Relaxed structures from a DFT study of CoCp(CO)2 adsorbed on bare Cu(111)

They can include metastable forms and reference structures, such as a clean host or a free molecule. Learned potentials proposed many of the starting structures, and made any amorphous part.

A slab (C7CoCu64H5O2), relaxed in r2SCAN+rVV10 with the first 32 atoms held:
79
Lattice="10.07 0 0 -5.035 8.7209 0 0 0 27" pbc="T T F"
Cu 0 1.454 5
Cu 2.518 1.454 5
Cu 5.035 1.454 5
Cu 7.553 1.454 5
Cu -1.259 3.634 5
Cu 1.259 3.634 5
Cu 3.776 3.634 5
Cu 6.294 3.634 5
Cu -2.518 5.814 5
Cu 0 5.814 5
Cu 2.518 5.814 5
Cu 5.035 5.814 5
Cu -3.776 7.994 5
Cu -1.259 7.994 5
Cu 1.259 7.994 5
Cu 3.776 7.994 5
Cu 1.259 0.727 7.056
Cu 3.776 0.727 7.056
Cu 6.294 0.727 7.056
Cu 8.811 0.727 7.056
Cu 0 2.907 7.056
Cu 2.518 2.907 7.056
Cu 5.035 2.907 7.056
Cu 7.553 2.907 7.056
Cu -1.259 5.087 7.056
Cu 1.259 5.087 7.056
Cu 3.776 5.087 7.056
Cu 6.294 5.087 7.056
Cu -2.518 7.267 7.056
Cu 0 7.267 7.056
Cu 2.518 7.267 7.056
Cu 5.035 7.267 7.056
Cu 2.483 0.021 9.088
Cu 5.013 0.028 9.132
Cu 7.501 0.022 9.124
Cu 10.029 0.018 9.085
Cu 1.226 2.204 9.079
Cu 3.759 2.189 9.123
Cu 6.25 2.189 9.126
Cu 8.756 2.192 9.096
Cu -0.034 4.384 9.082
Cu 2.479 4.381 9.085
Cu 5.001 4.378 9.093
Cu 7.513 4.378 9.089
Cu -1.293 6.56 9.089
Cu 1.221 6.585 9.122
Cu 3.739 6.561 9.092
Cu 6.256 6.559 9.094
Cu -0.038 1.478 11.084
Cu 2.445 1.481 11.111
Cu -1.304 3.673 11.091
Cu 1.204 3.662 11.109
Cu 3.722 3.688 11.113
Cu 6.249 3.682 11.117
Cu -2.576 5.837 11.128
Cu -0.06 5.827 11.112
Cu 2.486 5.829 11.113
Cu 4.99 5.842 11.138
Cu -3.834 8.014 11.124
Cu -1.341 7.998 11.092
Cu 3.747 8.011 11.114
Cu 7.507 1.481 11.173
Cu 4.964 1.51 11.263
Cu 1.22 7.997 11.27
C 4.439 1.227 13.199
C 0.81 7.699 13.211
H 8.956 1.893 13.323
Co 6.179 0.763 13.41
O 3.426 1.412 13.757
O 0.584 6.731 13.829
C 8.101 1.643 13.937
H 6.92 3.534 13.944
C 7.049 2.522 14.299
H 3.455 8.238 14.488
C 7.877 0.401 14.59
C 6.192 1.83 15.207
C 6.702 0.524 15.395
H 5.289 2.227 15.646
H 1.23 8.469 16.004

A slab (C7CoCu64H5O2), relaxed in r2SCAN+rVV10 with the first 32 atoms held:
79
Lattice="10.07 0 0 -5.035 8.7209 0 0 0 27" pbc="T T F"
Cu 0 1.454 5
Cu 2.518 1.454 5
Cu 5.035 1.454 5
Cu 7.553 1.454 5
Cu -1.259 3.634 5
Cu 1.259 3.634 5
Cu 3.776 3.634 5
Cu 6.294 3.634 5
Cu -2.518 5.814 5
Cu 0 5.814 5
Cu 2.518 5.814 5
Cu 5.035 5.814 5
Cu -3.776 7.994 5
Cu -1.259 7.994 5
Cu 1.259 7.994 5
Cu 3.776 7.994 5
Cu 1.259 0.727 7.056
Cu 3.776 0.727 7.056
Cu 6.294 0.727 7.056
Cu 8.811 0.727 7.056
Cu 0 2.907 7.056
Cu 2.518 2.907 7.056
Cu 5.035 2.907 7.056
Cu 7.553 2.907 7.056
Cu -1.259 5.087 7.056
Cu 1.259 5.087 7.056
Cu 3.776 5.087 7.056
Cu 6.294 5.087 7.056
Cu -2.518 7.267 7.056
Cu 0 7.267 7.056
Cu 2.518 7.267 7.056
Cu 5.035 7.267 7.056
Cu 2.478 0.043 9.116
Cu 4.999 0.026 9.092
Cu 7.519 0.024 9.093
Cu 10.034 0.039 9.114
Cu 1.222 2.191 9.149
Cu 3.719 2.198 9.118
Cu 6.258 2.208 9.084
Cu 8.796 2.193 9.118
Cu -0.025 4.37 9.102
Cu 2.472 4.37 9.099
Cu 4.996 4.378 9.09
Cu 7.518 4.378 9.092
Cu -1.3 6.564 9.086
Cu 1.223 6.562 9.084
Cu 3.747 6.563 9.085
Cu 6.257 6.561 9.085
Cu 5.007 1.489 11.111
Cu 7.48 1.487 11.112
Cu -1.318 3.673 11.117
Cu 3.743 3.679 11.118
Cu 6.246 3.667 11.132
Cu -2.565 5.838 11.121
Cu 4.989 5.837 11.122
Cu -0.05 5.856 11.095
Cu 2.472 5.855 11.089
Cu -3.823 7.991 11.094
Cu -1.296 8.011 11.113
Cu 1.21 8.018 11.12
Cu 3.714 8.008 11.114
Cu 1.212 3.672 11.167
Cu -0.081 1.473 11.265
Cu 2.501 1.489 11.273
C -0.083 0.889 13.182
C 2.544 1.006 13.24
Co 1.182 2.187 13.406
H 2.216 4.991 13.509
H -0.454 4.65 13.626
O 9.352 0.112 13.788
O 3.258 0.298 13.838
C 1.694 4.215 14.05
C 0.289 4.041 14.12
C 2.299 3.21 14.855
C 0.027 2.935 14.98
H 3.361 3.063 14.982
H -0.949 2.543 15.218
C 1.267 2.423 15.448
H 1.406 1.581 16.108

A slab (C7CoCu64H5O2), relaxed in r2SCAN+rVV10 with the first 32 atoms held:
79
Lattice="10.07 0 0 -5.035 8.7209 0 0 0 27" pbc="T T F"
Cu 0 1.454 5
Cu 2.518 1.454 5
Cu 5.035 1.454 5
Cu 7.553 1.454 5
Cu -1.259 3.634 5
Cu 1.259 3.634 5
Cu 3.776 3.634 5
Cu 6.294 3.634 5
Cu -2.518 5.814 5
Cu 0 5.814 5
Cu 2.518 5.814 5
Cu 5.035 5.814 5
Cu -3.776 7.994 5
Cu -1.259 7.994 5
Cu 1.259 7.994 5
Cu 3.776 7.994 5
Cu 1.259 0.727 7.056
Cu 3.776 0.727 7.056
Cu 6.294 0.727 7.056
Cu 8.811 0.727 7.056
Cu 0 2.907 7.056
Cu 2.518 2.907 7.056
Cu 5.035 2.907 7.056
Cu 7.553 2.907 7.056
Cu -1.259 5.087 7.056
Cu 1.259 5.087 7.056
Cu 3.776 5.087 7.056
Cu 6.294 5.087 7.056
Cu -2.518 7.267 7.056
Cu 0 7.267 7.056
Cu 2.518 7.267 7.056
Cu 5.035 7.267 7.056
Cu 2.498 0.017 9.103
Cu 7.495 0.013 9.115
Cu 10.028 0.026 9.084
Cu 1.225 2.202 9.09
Cu 3.757 2.187 9.118
Cu 6.24 2.19 9.114
Cu 8.775 2.202 9.086
Cu -0.036 4.386 9.09
Cu 2.475 4.377 9.084
Cu 4.997 4.377 9.092
Cu 7.518 4.374 9.084
Cu -1.29 6.577 9.103
Cu 1.215 6.581 9.117
Cu 3.736 6.559 9.091
Cu 6.258 6.56 9.084
Cu 5.005 0.026 9.15
Cu -0.045 1.485 11.122
Cu 2.45 1.488 11.116
Cu 7.53 1.499 11.093
Cu -1.302 3.663 11.124
Cu 1.204 3.659 11.132
Cu 3.71 3.678 11.111
Cu 6.25 3.677 11.113
Cu -2.576 5.827 11.089
Cu -0.057 5.821 11.119
Cu 2.473 5.818 11.109
Cu 4.99 5.842 11.116
Cu -3.841 8.021 11.087
Cu 3.745 8.017 11.111
Cu -1.317 8.017 11.179
Cu 4.977 1.508 11.266
Cu 1.224 7.993 11.268
C 5.417 1.818 13.2
C 1.721 8.245 13.224
H -2.649 7.357 13.275
Co 5.035 0.044 13.418
O 5.678 2.789 13.802
O 2.721 8.009 13.783
C -1.866 7.755 13.908
H -0.49 6.017 14.148
H 2.522 1.142 14.239
C -0.753 7.032 14.409
C 3.216 0.343 14.456
C 4.34 0.416 15.338
C -0.038 7.886 15.305
H 0.866 7.63 15.834
H 4.651 1.285 15.895

A slab (C7CoCu64H5O2), relaxed in r2SCAN+rVV10 with the first 32 atoms held:
79
Lattice="10.07 0 0 -5.035 8.7209 0 0 0 27" pbc="T T F"
Cu 0 1.454 5
Cu 2.518 1.454 5
Cu 5.035 1.454 5
Cu 7.553 1.454 5
Cu -1.259 3.634 5
Cu 1.259 3.634 5
Cu 3.776 3.634 5
Cu 6.294 3.634 5
Cu -2.518 5.814 5
Cu 0 5.814 5
Cu 2.518 5.814 5
Cu 5.035 5.814 5
Cu -3.776 7.994 5
Cu -1.259 7.994 5
Cu 1.259 7.994 5
Cu 3.776 7.994 5
Cu 1.259 0.727 7.056
Cu 3.776 0.727 7.056
Cu 6.294 0.727 7.056
Cu 8.811 0.727 7.056
Cu 0 2.907 7.056
Cu 2.518 2.907 7.056
Cu 5.035 2.907 7.056
Cu 7.553 2.907 7.056
Cu -1.259 5.087 7.056
Cu 1.259 5.087 7.056
Cu 3.776 5.087 7.056
Cu 6.294 5.087 7.056
Cu -2.518 7.267 7.056
Cu 0 7.267 7.056
Cu 2.518 7.267 7.056
Cu 5.035 7.267 7.056
Cu 2.485 0.024 9.081
Cu 4.998 0.02 9.086
Cu 7.518 0.02 9.093
Cu 10.031 0.019 9.088
Cu 1.226 2.201 9.09
Cu 3.739 2.225 9.122
Cu 6.257 2.203 9.093
Cu 8.774 2.201 9.094
Cu -0.035 4.383 9.087
Cu 2.495 4.39 9.134
Cu 4.982 4.383 9.123
Cu 7.511 4.381 9.088
Cu -1.291 6.564 9.08
Cu 1.243 6.551 9.124
Cu 3.733 6.552 9.123
Cu 6.241 6.551 9.096
Cu -0.06 1.478 11.125
Cu 2.457 1.462 11.112
Cu 5.004 1.468 11.113
Cu 7.506 1.486 11.137
Cu 1.174 3.645 11.094
Cu -1.315 3.659 11.125
Cu 6.26 3.656 11.115
Cu -2.555 5.843 11.093
Cu -0.067 5.84 11.113
Cu -3.821 8.032 11.085
Cu -1.311 8.021 11.111
Cu 1.206 8.048 11.114
Cu 3.731 8.048 11.116
Cu 4.99 5.847 11.165
Cu 3.733 3.631 11.268
Cu 2.456 5.875 11.269
C 3.184 3.354 13.183
C 2.024 5.724 13.232
Co 3.716 5.082 13.403
H 5.832 7.204 13.436
H 6.614 4.643 13.714
O 2.795 2.419 13.773
O 1.075 6.031 13.843
C 5.323 6.439 14.005
C 5.745 5.096 14.17
C 4.138 6.621 14.769
H 3.559 7.531 14.822
C 4.829 4.454 15.056
H 4.872 3.421 15.362
C 3.838 5.394 15.437
H 2.997 5.212 16.087

A slab (C7CoCu64H5O2), relaxed in r2SCAN+rVV10 with the first 32 atoms held:
79
Lattice="10.07 0 0 -5.035 8.7209 0 0 0 27" pbc="T T F"
Cu 0 1.454 5
Cu 2.518 1.454 5
Cu 5.035 1.454 5
Cu 7.553 1.454 5
Cu -1.259 3.634 5
Cu 1.259 3.634 5
Cu 3.776 3.634 5
Cu 6.294 3.634 5
Cu -2.518 5.814 5
Cu 0 5.814 5
Cu 2.518 5.814 5
Cu 5.035 5.814 5
Cu -3.776 7.994 5
Cu -1.259 7.994 5
Cu 1.259 7.994 5
Cu 3.776 7.994 5
Cu 1.259 0.727 7.056
Cu 3.776 0.727 7.056
Cu 6.294 0.727 7.056
Cu 8.811 0.727 7.056
Cu 0 2.907 7.056
Cu 2.518 2.907 7.056
Cu 5.035 2.907 7.056
Cu 7.553 2.907 7.056
Cu -1.259 5.087 7.056
Cu 1.259 5.087 7.056
Cu 3.776 5.087 7.056
Cu 6.294 5.087 7.056
Cu -2.518 7.267 7.056
Cu 0 7.267 7.056
Cu 2.518 7.267 7.056
Cu 5.035 7.267 7.056
Cu 2.498 0.011 9.098
Cu 5.006 0.009 9.125
Cu 7.494 0.012 9.123
Cu 10.028 0.025 9.08
Cu 1.216 2.205 9.08
Cu 3.744 2.198 9.086
Cu 6.256 2.202 9.093
Cu 8.774 2.201 9.086
Cu -0.039 4.405 9.123
Cu 2.478 4.381 9.089
Cu 4.999 4.382 9.093
Cu 7.516 4.383 9.094
Cu -1.28 6.562 9.125
Cu 1.207 6.571 9.127
Cu 3.739 6.565 9.088
Cu 6.263 6.561 9.086
Cu -0.049 1.481 11.109
Cu 2.465 1.496 11.085
Cu 4.984 1.506 11.115
Cu 7.505 1.507 11.113
Cu -1.329 3.648 11.113
Cu 1.217 3.645 11.113
Cu 3.738 3.658 11.125
Cu 6.241 3.665 11.138
Cu -2.586 5.833 11.116
Cu 2.502 5.825 11.093
Cu 4.994 5.837 11.126
Cu -3.84 8.019 11.088
Cu 3.744 8.024 11.113
Cu -1.312 8.026 11.176
Cu -0.061 5.815 11.265
Cu 1.225 8.047 11.265
C 0.428 5.509 13.205
C 1.706 7.832 13.213
H 2.493 0.154 13.284
Co -0.008 7.258 13.416
O 0.736 4.532 13.772
O 2.679 8.11 13.8
C -1.817 8.373 13.91
H -2.654 6.314 14.092
H 4.731 1.245 14.294
C -1.902 7.036 14.378
C 4.374 0.243 14.486
C -0.818 6.814 15.282
C -0.054 8.001 15.352
H -0.601 5.888 15.792
H 0.848 8.146 15.925

The free adsorbate (C7CoH5O2), relaxed in r2SCAN+rVV10:
15
C7CoH5O2
Co 0.034 -0.585 -0.377
C 0.079 0.169 1.572
C 1.127 0.712 0.78
C 0.553 1.441 -0.319
C -0.843 1.306 -0.234
C -1.137 0.5 0.924
H 0.19 -0.417 2.469
H 2.183 0.605 0.973
H 1.102 1.962 -1.086
H -1.569 1.704 -0.924
H -2.125 0.203 1.24
C 1.321 -1.496 -1.05
O 2.185 -2.107 -1.501
C -1.152 -1.644 -1.019
O -1.95 -2.353 -1.447

A slab (C7CoCu64H5O2), relaxed in rev-vdW-DF2 with the first 32 atoms held:
79
Lattice="10.204 0 0 -5.102 8.8369 0 0 0 27.3591" pbc="T T F"
Cu 0 1.473 5.066
Cu 2.551 1.473 5.066
Cu 5.102 1.473 5.066
Cu 7.653 1.473 5.066
Cu -1.276 3.682 5.066
Cu 1.276 3.682 5.066
Cu 3.826 3.682 5.066
Cu 6.378 3.682 5.066
Cu -2.551 5.891 5.066
Cu 0 5.891 5.066
Cu 2.551 5.891 5.066
Cu 5.102 5.891 5.066
Cu -3.826 8.1 5.066
Cu -1.276 8.1 5.066
Cu 1.276 8.1 5.066
Cu 3.826 8.1 5.066
Cu 1.276 0.737 7.15
Cu 3.826 0.737 7.15
Cu 6.378 0.737 7.15
Cu 8.928 0.737 7.15
Cu 0 2.946 7.15
Cu 2.551 2.946 7.15
Cu 5.102 2.946 7.15
Cu 7.653 2.946 7.15
Cu -1.276 5.155 7.15
Cu 1.276 5.155 7.15
Cu 3.826 5.155 7.15
Cu 6.378 5.155 7.15
Cu -2.551 7.364 7.15
Cu 0 7.364 7.15
Cu 2.552 7.364 7.15
Cu 5.102 7.364 7.15
Cu 2.513 0.044 9.235
Cu 5.069 0.025 9.207
Cu 7.621 0.024 9.207
Cu 10.172 0.044 9.234
Cu 3.769 2.224 9.24
Cu 6.345 2.236 9.202
Cu 8.918 2.221 9.24
Cu -0.022 4.423 9.218
Cu 2.506 4.425 9.221
Cu 5.064 4.435 9.209
Cu 7.619 4.434 9.208
Cu -1.317 6.647 9.198
Cu 1.243 6.648 9.2
Cu 3.8 6.648 9.2
Cu 6.343 6.646 9.203
Cu 1.241 2.218 9.277
Cu -0.049 5.93 11.229
Cu 2.514 5.933 11.237
Cu -3.875 8.095 11.238
Cu -1.304 8.11 11.245
Cu 5.081 1.503 11.258
Cu 7.589 1.503 11.258
Cu -1.335 3.721 11.262
Cu 1.231 3.718 11.321
Cu 3.793 3.724 11.265
Cu 6.331 3.713 11.28
Cu -2.597 5.911 11.269
Cu 5.059 5.912 11.273
Cu 1.234 8.122 11.265
Cu 3.773 8.114 11.251
Cu -0.072 1.497 11.437
Cu 2.543 1.496 11.434
C 2.523 0.938 13.42
C -0.127 1.083 13.426
H 0.747 5.215 13.525
Co 1.279 2.246 13.602
O 3.171 0.132 13.982
O 9.337 0.418 14.056
C 1.026 4.359 14.138
H 3.265 4.383 14.052
C 2.351 3.944 14.447
C 0.124 3.504 14.841
H -0.962 3.552 14.792
C 2.267 2.848 15.364
C 0.895 2.577 15.617
H 3.11 2.3 15.775
H 0.499 1.794 16.258

A slab (C7CoCu64H5O2), relaxed in vdW-DF2 with the first 32 atoms held:
79
Lattice="10.6168 0 0 -5.3084 9.1944 0 0 0 28.4661" pbc="T T F"
Cu 0 1.533 5.271
Cu 2.655 1.533 5.271
Cu 5.308 1.533 5.271
Cu 7.963 1.533 5.271
Cu -1.327 3.831 5.271
Cu 1.327 3.831 5.271
Cu 3.981 3.831 5.271
Cu 6.636 3.831 5.271
Cu -2.655 6.13 5.271
Cu 0 6.13 5.271
Cu 2.655 6.13 5.271
Cu 5.308 6.13 5.271
Cu -3.981 8.428 5.271
Cu -1.327 8.428 5.271
Cu 1.327 8.428 5.271
Cu 3.981 8.428 5.271
Cu 1.327 0.766 7.439
Cu 3.981 0.766 7.439
Cu 6.636 0.766 7.439
Cu 9.289 0.766 7.439
Cu 0 3.065 7.439
Cu 2.655 3.065 7.439
Cu 5.308 3.065 7.439
Cu 7.963 3.065 7.439
Cu -1.327 5.363 7.439
Cu 1.327 5.363 7.439
Cu 3.981 5.363 7.439
Cu 6.636 5.363 7.439
Cu -2.655 7.662 7.439
Cu 0 7.662 7.439
Cu 2.655 7.662 7.439
Cu 5.308 7.662 7.439
Cu 2.632 0.013 9.587
Cu 5.285 0.014 9.589
Cu 7.939 0.013 9.589
Cu 10.593 0.018 9.595
Cu 1.302 2.312 9.593
Cu 3.959 2.314 9.588
Cu 6.611 2.313 9.584
Cu 9.268 2.309 9.587
Cu -0.022 4.612 9.583
Cu 2.632 4.611 9.588
Cu 5.284 4.613 9.586
Cu 7.937 4.612 9.582
Cu -1.351 6.911 9.585
Cu 1.306 6.912 9.587
Cu 3.958 6.91 9.59
Cu 6.61 6.91 9.586
Cu 2.637 1.545 11.732
Cu 5.288 1.548 11.744
Cu 7.934 1.548 11.736
Cu -1.352 3.847 11.719
Cu 3.959 3.848 11.744
Cu 6.61 3.846 11.738
Cu 1.304 3.85 11.739
Cu -2.678 6.146 11.738
Cu -0.023 6.147 11.737
Cu 2.629 6.143 11.747
Cu 5.286 6.143 11.746
Cu -4.003 8.442 11.739
Cu -1.349 8.44 11.745
Cu 1.302 8.442 11.746
Cu 3.957 8.441 11.741
Cu -0.025 1.554 11.763
H -2.01 4.308 14.408
H 0.488 5.161 14.945
O 2.628 1.619 15.075
O 4.007 8.953 15.115
C 9.781 0.806 15.29
C 1.526 1.923 15.266
C -1.447 4.122 15.308
Co -0.137 2.389 15.64
C -0.14 4.569 15.593
C -1.885 3.327 16.428
H 7.778 2.83 16.505
C 0.221 4.093 16.918
C -0.871 3.361 17.446
H 1.162 4.278 17.411
H -0.916 2.881 18.409
